Relaxed structures from a DFT study of these cases:
- the reaction MoO2Br2 → MoO2Br* + Br* on bare TiN(100)
- MoO2Br2 adsorbed on bare TiN(100)

They can include metastable forms and reference structures, such as a clean host or a free molecule. Learned potentials proposed many of the starting structures, and made any amorphous part.

A molecule (2 Br, 1 Mo and 2 O atoms), relaxed in r2SCAN+rVV10:
5
pbc="F F F"
Mo 0.132 -0.022 0.04
O 0.876 0.602 1.406
O 1.272 -0.96 -0.753
Br -1.72 -1.392 0.693
Br -0.561 1.772 -1.386

A slab (2 Br, 1 Mo, 52 N, 2 O and 52 Ti atoms), relaxed in r2SCAN+rVV10 with the first 52 atoms held:
109
Lattice="10.77 0 0 0 10.77 0 0 0 25" pbc="T T F"
N 0 0 6
Ti 2.071 0.414 6
N 4.142 0.828 6
Ti 6.214 1.243 6
N 8.285 1.657 6
Ti 10.356 2.071 6
N 1.657 2.485 6
Ti 3.728 2.9 6
N 5.799 3.314 6
Ti 7.87 3.728 6
N 9.942 4.142 6
Ti 1.243 4.557 6
N 3.314 4.971 6
Ti 5.385 5.385 6
N 7.456 5.799 6
Ti 9.527 6.214 6
N 0.828 6.628 6
Ti 2.9 7.042 6
N 4.971 7.456 6
Ti 7.042 7.87 6
N 9.113 8.285 6
Ti 0.414 8.699 6
N 2.485 9.113 6
Ti 4.557 9.527 6
N 6.628 9.942 6
Ti 8.699 10.356 6
Ti 0 0 8.112
N 2.071 0.414 8.112
Ti 4.142 0.828 8.112
N 6.214 1.243 8.112
Ti 8.285 1.657 8.112
N 10.356 2.071 8.112
Ti 1.657 2.485 8.112
N 3.728 2.9 8.112
Ti 5.799 3.314 8.112
N 7.87 3.728 8.112
Ti 9.942 4.142 8.112
N 1.243 4.557 8.112
Ti 3.314 4.971 8.112
N 5.385 5.385 8.112
Ti 7.456 5.799 8.112
N 9.527 6.214 8.112
Ti 0.828 6.628 8.112
N 2.9 7.042 8.112
Ti 4.971 7.456 8.112
N 7.042 7.87 8.112
Ti 9.113 8.285 8.112
N 0.414 8.699 8.112
Ti 2.485 9.113 8.112
N 4.557 9.527 8.112
Ti 6.628 9.942 8.112
N 8.699 10.356 8.112
Ti 2.045 0.41 10.216
N 4.144 0.828 10.246
Ti 6.249 1.223 10.216
Ti 10.334 2.033 10.206
N 1.653 2.482 10.242
Ti 3.737 2.901 10.225
N 5.802 3.311 10.24
Ti 7.875 3.703 10.217
N 9.943 4.137 10.243
Ti 1.245 4.549 10.227
N 3.314 4.97 10.235
Ti 5.383 5.393 10.225
N 7.455 5.8 10.245
Ti 9.524 6.229 10.214
N 0.825 6.631 10.241
Ti 2.893 7.038 10.227
N 4.974 7.459 10.24
Ti 7.061 7.904 10.234
Ti 0.379 8.719 10.216
N 2.481 9.111 10.242
Ti 4.571 9.53 10.214
N 8.284 1.659 10.257
N 9.111 8.288 10.275
N 6.631 9.943 10.275
N 0.002 10.768 10.257
Ti 8.706 10.364 10.368
Ti 4.135 0.836 12.23
Ti 1.666 2.493 12.23
Ti 5.792 3.322 12.231
Ti 9.943 4.143 12.226
Ti 3.314 4.968 12.235
Ti 7.446 5.799 12.232
Ti 0.842 6.611 12.232
Ti 4.96 7.444 12.234
Ti 2.486 9.107 12.226
N 2.096 0.417 12.348
N 6.192 1.257 12.32
N 10.376 2.102 12.296
N 7.864 3.751 12.348
N 9.531 6.183 12.322
N 7.027 7.848 12.348
N 0.435 8.685 12.319
N 4.528 9.519 12.322
N 3.728 2.899 12.385
N 1.242 4.554 12.386
N 5.383 5.383 12.384
N 2.898 7.04 12.386
Ti 9.128 8.233 12.42
Ti 6.574 9.93 12.42
N 8.685 10.336 12.354
Ti 0.034 -0.001 12.524
Ti 8.27 1.687 12.525
O 10.719 0.055 14.427
O 8.35 1.628 14.427
Mo 8.87 10.61 14.357
Br 9.276 8.045 15.029
Br 6.348 9.992 15.03

A slab (2 Br, 1 Mo, 52 N, 2 O and 52 Ti atoms), relaxed in r2SCAN+rVV10 with the first 52 atoms held:
109
Lattice="10.77 0 0 0 10.77 0 0 0 25" pbc="T T F"
N 0 0 6
Ti 2.071 0.414 6
N 4.142 0.828 6
Ti 6.214 1.243 6
N 8.285 1.657 6
Ti 10.356 2.071 6
N 1.657 2.485 6
Ti 3.728 2.9 6
N 5.799 3.314 6
Ti 7.87 3.728 6
N 9.942 4.142 6
Ti 1.243 4.557 6
N 3.314 4.971 6
Ti 5.385 5.385 6
N 7.456 5.799 6
Ti 9.527 6.214 6
N 0.828 6.628 6
Ti 2.9 7.042 6
N 4.971 7.456 6
Ti 7.042 7.87 6
N 9.113 8.285 6
Ti 0.414 8.699 6
N 2.485 9.113 6
Ti 4.557 9.527 6
N 6.628 9.942 6
Ti 8.699 10.356 6
Ti 0 0 8.112
N 2.071 0.414 8.112
Ti 4.142 0.828 8.112
N 6.214 1.243 8.112
Ti 8.285 1.657 8.112
N 10.356 2.071 8.112
Ti 1.657 2.485 8.112
N 3.728 2.9 8.112
Ti 5.799 3.314 8.112
N 7.87 3.728 8.112
Ti 9.942 4.142 8.112
N 1.243 4.557 8.112
Ti 3.314 4.971 8.112
N 5.385 5.385 8.112
Ti 7.456 5.799 8.112
N 9.527 6.214 8.112
Ti 0.828 6.628 8.112
N 2.9 7.042 8.112
Ti 4.971 7.456 8.112
N 7.042 7.87 8.112
Ti 9.113 8.285 8.112
N 0.414 8.699 8.112
Ti 2.485 9.113 8.112
N 4.557 9.527 8.112
Ti 6.628 9.942 8.112
N 8.699 10.356 8.112
N -0.001 0.002 10.237
Ti 6.185 1.234 10.231
Ti 10.388 2.033 10.223
Ti 3.715 2.853 10.221
N 5.798 3.308 10.244
Ti 7.879 3.727 10.226
N 9.944 4.137 10.242
Ti 1.243 4.541 10.211
N 3.315 4.964 10.24
Ti 5.389 5.374 10.224
N 7.456 5.8 10.236
Ti 9.523 6.224 10.224
N 0.826 6.636 10.242
Ti 2.898 7.058 10.213
N 4.968 7.46 10.243
Ti 7.035 7.874 10.229
N 9.115 8.291 10.242
Ti 0.421 8.752 10.224
Ti 4.526 9.559 10.225
Ti 8.731 10.366 10.225
Ti 2.068 0.414 10.341
N 4.142 0.826 10.26
N 8.284 1.657 10.25
N 1.659 2.482 10.265
N 2.484 9.116 10.262
N 6.629 9.943 10.254
Ti 8.294 1.665 12.237
Ti 5.805 3.31 12.236
Ti 9.929 4.162 12.231
Ti 3.318 4.984 12.225
Ti 7.453 5.798 12.235
Ti 0.819 6.615 12.226
Ti 4.986 7.436 12.234
Ti 9.108 8.278 12.234
Ti 6.612 9.945 12.241
N 2.022 0.4 12.323
N 10.333 2.087 12.334
N 3.744 2.921 12.308
N 1.233 4.591 12.314
N 2.904 7.007 12.319
N 0.397 8.677 12.331
N 4.58 9.512 12.314
N 6.251 1.249 12.356
Ti 1.648 2.539 12.389
N 7.871 3.728 12.382
N 5.386 5.381 12.384
N 9.524 6.216 12.385
N 7.041 7.873 12.386
Ti 2.501 9.048 12.373
N 8.693 10.355 12.37
Ti 4.122 0.832 12.595
Ti 10.74 10.764 12.73
Mo 2.312 0.491 14.336
O 0.256 0.056 14.45
O 4.134 0.837 14.528
Br 1.674 2.874 15.018
Br 2.638 8.792 15.008

A slab (2 Br, 1 Mo, 52 N, 2 O and 52 Ti atoms), relaxed in r2SCAN+rVV10 with the first 52 atoms held:
109
Lattice="10.77 0 0 0 10.77 0 0 0 25" pbc="T T F"
N 0 0 6
Ti 2.071 0.414 6
N 4.142 0.828 6
Ti 6.214 1.243 6
N 8.285 1.657 6
Ti 10.356 2.071 6
N 1.657 2.485 6
Ti 3.728 2.9 6
N 5.799 3.314 6
Ti 7.87 3.728 6
N 9.942 4.142 6
Ti 1.243 4.557 6
N 3.314 4.971 6
Ti 5.385 5.385 6
N 7.456 5.799 6
Ti 9.527 6.214 6
N 0.828 6.628 6
Ti 2.9 7.042 6
N 4.971 7.456 6
Ti 7.042 7.87 6
N 9.113 8.285 6
Ti 0.414 8.699 6
N 2.485 9.113 6
Ti 4.557 9.527 6
N 6.628 9.942 6
Ti 8.699 10.356 6
Ti 0 0 8.112
N 2.071 0.414 8.112
Ti 4.142 0.828 8.112
N 6.214 1.243 8.112
Ti 8.285 1.657 8.112
N 10.356 2.071 8.112
Ti 1.657 2.485 8.112
N 3.728 2.9 8.112
Ti 5.799 3.314 8.112
N 7.87 3.728 8.112
Ti 9.942 4.142 8.112
N 1.243 4.557 8.112
Ti 3.314 4.971 8.112
N 5.385 5.385 8.112
Ti 7.456 5.799 8.112
N 9.527 6.214 8.112
Ti 0.828 6.628 8.112
N 2.9 7.042 8.112
Ti 4.971 7.456 8.112
N 7.042 7.87 8.112
Ti 9.113 8.285 8.112
N 0.414 8.699 8.112
Ti 2.485 9.113 8.112
N 4.557 9.527 8.112
Ti 6.628 9.942 8.112
N 8.699 10.356 8.112
Ti 2.048 0.376 10.206
N 4.138 0.825 10.242
Ti 6.223 1.245 10.225
N 8.288 1.654 10.239
Ti 10.36 2.047 10.217
N 1.658 2.481 10.243
Ti 3.731 2.892 10.227
N 5.8 3.313 10.235
Ti 7.868 3.736 10.225
N 9.94 4.144 10.245
Ti 1.239 4.573 10.214
N 3.31 4.974 10.241
Ti 5.378 5.381 10.227
N 7.459 5.802 10.24
Ti 9.547 6.248 10.235
Ti 2.864 7.062 10.215
N 4.966 7.454 10.241
Ti 7.057 7.873 10.214
Ti 4.531 9.523 10.216
N 6.629 9.941 10.247
Ti 8.736 10.337 10.218
N -0.001 0.002 10.257
N 0.826 6.631 10.275
N 9.116 8.286 10.274
N 2.488 9.111 10.257
Ti 0.42 8.705 10.371
Ti 4.151 0.835 12.23
Ti 8.276 1.665 12.231
Ti 1.66 2.487 12.226
Ti 5.799 3.312 12.235
Ti 9.932 4.143 12.232
Ti 3.327 4.955 12.232
Ti 7.445 5.785 12.234
Ti 4.972 7.451 12.226
Ti 6.619 9.95 12.231
N 2.09 0.445 12.296
N 10.35 2.092 12.35
N 1.246 4.526 12.321
N 9.513 6.191 12.349
N 2.92 7.028 12.318
N 7.013 7.863 12.323
N 4.583 9.531 12.347
N 8.678 10.37 12.322
N 6.213 1.243 12.384
N 3.727 2.897 12.387
N 7.868 3.726 12.384
N 5.383 5.383 12.386
Ti 0.844 6.58 12.424
Ti 9.053 8.271 12.417
N 0.396 8.683 12.353
Ti 10.755 0.035 12.529
Ti 2.519 9.109 12.522
Mo 0.605 8.932 14.356
O 2.447 9.169 14.429
O 0.073 10.723 14.421
Br 1.005 6.379 15.033
Br 8.843 8.325 15.029

A slab (2 Br, 1 Mo, 52 N, 2 O and 52 Ti atoms), relaxed in r2SCAN+rVV10 with the first 52 atoms held:
109
Lattice="10.77 0 0 0 10.77 0 0 0 25" pbc="T T F"
N 0 0 6
Ti 2.071 0.414 6
N 4.142 0.828 6
Ti 6.214 1.243 6
N 8.285 1.657 6
Ti 10.356 2.071 6
N 1.657 2.485 6
Ti 3.728 2.9 6
N 5.799 3.314 6
Ti 7.87 3.728 6
N 9.942 4.142 6
Ti 1.243 4.557 6
N 3.314 4.971 6
Ti 5.385 5.385 6
N 7.456 5.799 6
Ti 9.527 6.214 6
N 0.828 6.628 6
Ti 2.9 7.042 6
N 4.971 7.456 6
Ti 7.042 7.87 6
N 9.113 8.285 6
Ti 0.414 8.699 6
N 2.485 9.113 6
Ti 4.557 9.527 6
N 6.628 9.942 6
Ti 8.699 10.356 6
Ti 0 0 8.112
N 2.071 0.414 8.112
Ti 4.142 0.828 8.112
N 6.214 1.243 8.112
Ti 8.285 1.657 8.112
N 10.356 2.071 8.112
Ti 1.657 2.485 8.112
N 3.728 2.9 8.112
Ti 5.799 3.314 8.112
N 7.87 3.728 8.112
Ti 9.942 4.142 8.112
N 1.243 4.557 8.112
Ti 3.314 4.971 8.112
N 5.385 5.385 8.112
Ti 7.456 5.799 8.112
N 9.527 6.214 8.112
Ti 0.828 6.628 8.112
N 2.9 7.042 8.112
Ti 4.971 7.456 8.112
N 7.042 7.87 8.112
Ti 9.113 8.285 8.112
N 0.414 8.699 8.112
Ti 2.485 9.113 8.112
N 4.557 9.527 8.112
Ti 6.628 9.942 8.112
N 8.699 10.356 8.112
Ti 2.08 0.416 10.225
N 4.145 0.826 10.24
Ti 6.217 1.218 10.217
N 8.286 1.652 10.243
Ti 10.359 2.064 10.227
N 1.657 2.485 10.235
Ti 3.726 2.908 10.224
N 5.798 3.315 10.245
Ti 7.867 3.743 10.214
N 9.938 4.146 10.241
Ti 1.236 4.553 10.227
N 3.317 4.974 10.24
Ti 5.404 5.42 10.235
Ti 9.492 6.234 10.216
N 0.824 6.626 10.242
Ti 2.914 7.045 10.215
Ti 0.388 8.695 10.215
N 2.487 9.113 10.246
Ti 4.593 9.508 10.216
Ti 8.677 10.317 10.206
N 10.766 10.766 10.242
N 7.454 5.802 10.274
N 4.974 7.458 10.275
N 9.115 8.283 10.257
N 6.627 9.944 10.257
Ti 7.047 7.878 10.371
Ti 0.009 0.008 12.23
Ti 4.135 0.837 12.231
Ti 8.286 1.658 12.225
Ti 1.657 2.483 12.235
Ti 5.788 3.313 12.232
Ti 9.956 4.126 12.232
Ti 3.304 4.959 12.234
Ti 0.829 6.621 12.226
Ti 2.477 9.121 12.23
N 6.207 1.266 12.348
N 7.874 3.698 12.322
N 5.37 5.363 12.349
N 9.548 6.2 12.32
N 2.871 7.034 12.323
N 0.439 8.702 12.348
N 4.535 9.542 12.32
N 8.719 10.386 12.296
N 2.071 0.414 12.384
N 10.355 2.068 12.386
N 3.726 2.898 12.384
N 1.241 4.554 12.386
Ti 7.471 5.744 12.418
Ti 4.916 7.446 12.42
N 7.03 7.85 12.355
Ti 9.149 8.284 12.523
Ti 6.613 9.973 12.523
Mo 7.209 8.129 14.356
O 9.059 8.34 14.426
O 6.692 9.916 14.427
Br 7.615 5.563 15.029
Br 4.689 7.511 15.031
